Relaxed surfaces of Bi2O2Te (I4/mmm)

Miller indices refer to the conventional cell with roughly a = 4.0 Å, c = 12.7 Å. A slab's termination, or an adsorbate's site, needn't be the most stable one. Unless it was free, the lattice is the bulk crystal's, which may come from another functional.

A (001) slab (8 Bi, 8 O and 4 Te atoms), relaxed in r2SCAN+rVV10:
20
Lattice="3.9745 0 0 0 7.949 0 0 0 27.1397" pbc="T T F"
Te 0 0 7.381
Bi 1.987 1.791 9.117
Bi 1.987 6.158 9.117
O 1.987 3.974 10.321
O 1.987 0 10.411
O 0 1.957 10.379
O 0 5.992 10.379
Bi 0 3.974 11.487
Bi 0 0 11.724
Te 1.987 1.959 13.57
Te 1.987 5.99 13.57
Bi 0 0 15.416
Bi 0 3.974 15.653
O 1.987 0 16.728
O 0 1.957 16.76
O 1.987 3.974 16.819
O 0 5.992 16.76
Bi 1.987 1.791 18.023
Bi 1.987 6.158 18.023
Te 0 0 19.759

A (001) slab (4 Bi, 4 O and 2 Te atoms), relaxed in r2SCAN+rVV10 with the first 4 atoms held:
10
Lattice="3.9745 0 0 0 3.9745 0 0 0 25.1945" pbc="T T F"
Te 0 0 11.625
Bi 1.987 1.987 13.57
O 1.987 0 14.795
O 0 1.987 14.795
Bi 0 0 7.454
O 1.987 0 8.446
O 0 1.987 8.446
Bi 1.987 1.987 9.908
Bi 0 0 16.17
Te 1.987 1.987 17.94

A (116) slab (14 Bi, 14 O and 7 Te atoms), relaxed in r2SCAN+rVV10:
35
Lattice="5.6208 0 0 0 10.5489 0 0 0 24.8629" pbc="T T F"
Bi 0 5.002 7.285
Te 0 1.643 7.385
O 1.355 6.789 7.465
O 4.266 6.789 7.465
Bi 0 8.46 7.84
Bi 2.81 2.359 8.811
O 1.374 4.573 8.954
O 4.247 4.573 8.954
Te 2.81 9.878 9.023
Bi 2.81 6.363 9.098
Bi 0 0.519 10.588
O 1.408 2.31 10.738
O 4.212 2.31 10.738
Bi 0 4.167 10.734
Te 0 7.626 10.704
Bi 2.81 8.813 12.293
O 1.414 0.1 12.431
O 4.207 0.1 12.431
Te 2.81 5.374 12.431
Bi 2.81 1.936 12.57
Bi 0 6.581 14.129
O 1.408 8.439 14.125
O 4.212 8.439 14.125
Te 0 3.122 14.159
Bi 0 10.23 14.275
Te 2.81 0.871 15.84
Bi 2.81 4.385 15.765
O 1.374 6.176 15.908
O 4.247 6.176 15.908
Bi 2.81 8.39 16.052
Bi 0 2.288 17.023
O 1.355 3.959 17.398
O 4.266 3.959 17.398
Te 0 9.105 17.478
Bi 0 5.747 17.578

A (112) slab (12 Bi, 12 O and 6 Te atoms), relaxed in r2SCAN+rVV10:
30
Lattice="5.6208 0 0 0 6.9349 0 0 0 28.883" pbc="T T F"
Bi 0 4.047 7.657
Te 2.81 5.733 7.923
O 1.328 2.362 8.116
O 4.292 2.362 8.116
Bi 0 0.729 8.814
Bi 2.81 2.882 9.65
Te 0 4.631 10.547
O 1.384 1.131 10.571
O 4.237 1.131 10.571
Bi 2.81 6.419 11.248
Bi 0 1.676 12.376
O 1.406 0.021 13.136
O 4.215 0.021 13.136
Te 2.81 3.505 13.154
Bi 0 5.268 14.085
Bi 2.81 0.629 14.798
Te 0 2.392 15.729
O 1.405 5.877 15.747
O 4.216 5.877 15.747
Bi 2.81 4.221 16.507
Bi 0 6.413 17.635
Te 2.81 1.266 18.336
O 1.427 4.766 18.312
O 4.194 4.766 18.312
Bi 0 3.015 19.233
Bi 2.81 5.168 20.069
O 1.482 3.535 20.767
O 4.139 3.535 20.767
Te 0 0.165 20.96
Bi 2.81 1.851 21.226

A (103) slab (10 Bi, 10 O and 5 Te atoms), relaxed in r2SCAN+rVV10:
25
Lattice="3.9745 0 0 -1.9872 8.7027 0 0 0 27.4893" pbc="T T F"
O 1.987 2.169 7.367
Bi 1.987 0.012 7.919
Te 1.987 6.049 8.034
Bi 0 3.022 8.178
O 0 0.867 8.73
O 0 8.31 10.112
Bi 0 6.031 10.523
Te 1.987 3.214 10.738
Bi 0 0.443 11.07
O 1.987 6.941 11.567
O 0 5.547 13.051
Te 1.987 0.535 13.745
Bi 0 3.363 13.717
Bi 1.987 6.408 13.772
O 1.987 4.225 14.438
O 0 2.831 15.922
Bi 0 0.626 16.42
Te 0 6.558 16.751
Bi 1.987 3.741 16.967
O 1.987 1.462 17.377
O 0 0.202 18.759
Bi 1.987 6.75 19.311
Te 0 3.723 19.455
Bi 1.987 1.057 19.57
O 0 7.602 20.123
